Crystal record: Cd3Sc3Bi3SeS2 (Cm)

Cd3Sc3Bi3SeS2 was built from CdInAsS (R3m; itself a constructed crystal) by replacing In by Sc, then replacing 33.3% of the S by Se in an ordered pattern, then replacing As by Bi.

HSE06: hybrid DFT (our DFT code), gave the structure
r2SCAN: meta-GGA DFT (our DFT code), relaxed for itself
PET-OMat-S: machine-learned potential, relaxed for itself

Computing times, on virtual CPUs of a shared AMD EPYC server
Method | k-points | One run
HSE06 (our DFT code) | 5×5×5 | 82 s on 12 CPUs
HSE06 (VASP) | 2×2×2 | not given
r2SCAN (our DFT code) | 5×5×5 | 2.2 min on 2 CPUs
SCAN (VASP) | 5×5×5 | not given
PET-OMat-S | n/a | under 1 s on 1 CPU
One run is the wall time to compute the 12-atom cell from scratch, at fixed geometry with those k-points, plus any analysis of its bands, orbitals and charges, which differs between methods. Semilocal runs correct the energies, forces and stresses of HSE06 (VASP) for a coarse k-mesh, and a single run's time leaves them out.

Spin-orbit coupling is left out of the properties listed below, though the crystal holds Bi. The formation energy's elemental references include the S8 molecule.

The crystal is monoclinic (Cm). Its primitive cell in POSCAR format:
Cd3Sc3Bi3SeS2
1.0
2.2395 -1.293 -7.37
-0.0019 -7.7653 0.0011
-6.722 3.881 -0.0021
Se S Bi Cd Sc
1 2 3 3 3
Direct
0.1267 0 0.3762
0.1291 0.3326 0.0424
0.1291 0.6674 0.7098
0.6299 0 0.8796
0.6297 0.3374 0.5437
0.6297 0.6626 0.2063
0.0136 0 0.9954
0.0136 0.3444 0.6814
0.0136 0.6556 0.337
0.4776 0 0.4923
0.4643 0.3329 0.1546
0.4643 0.6671 0.8217

Property | HSE06 | r2SCAN | PET-OMat-S
Band gap (eV) | 0.68 | 0.38 | n/a
Formation energy (eV/atom) | −0.624 | −0.638 | −0.463
Volume per atom (Å³) | 32.07 | 31.92 | 32.93

In HSE06 the gap is indirect. Local-orbital LDA in the program CP2K disagrees on the band gap, giving 0.00 eV. PBEsol in the program GPAW disagrees on the band gap, giving 0.00 eV. rVV10+SOC in our DFT code has no result, as its electronic state failed the program's own checks. r2SCAN+SOC in our DFT code has no result, as its electronic state failed the program's own checks.

At 0 K, PET-OMat-S finds a vibration that is very soft or unstable.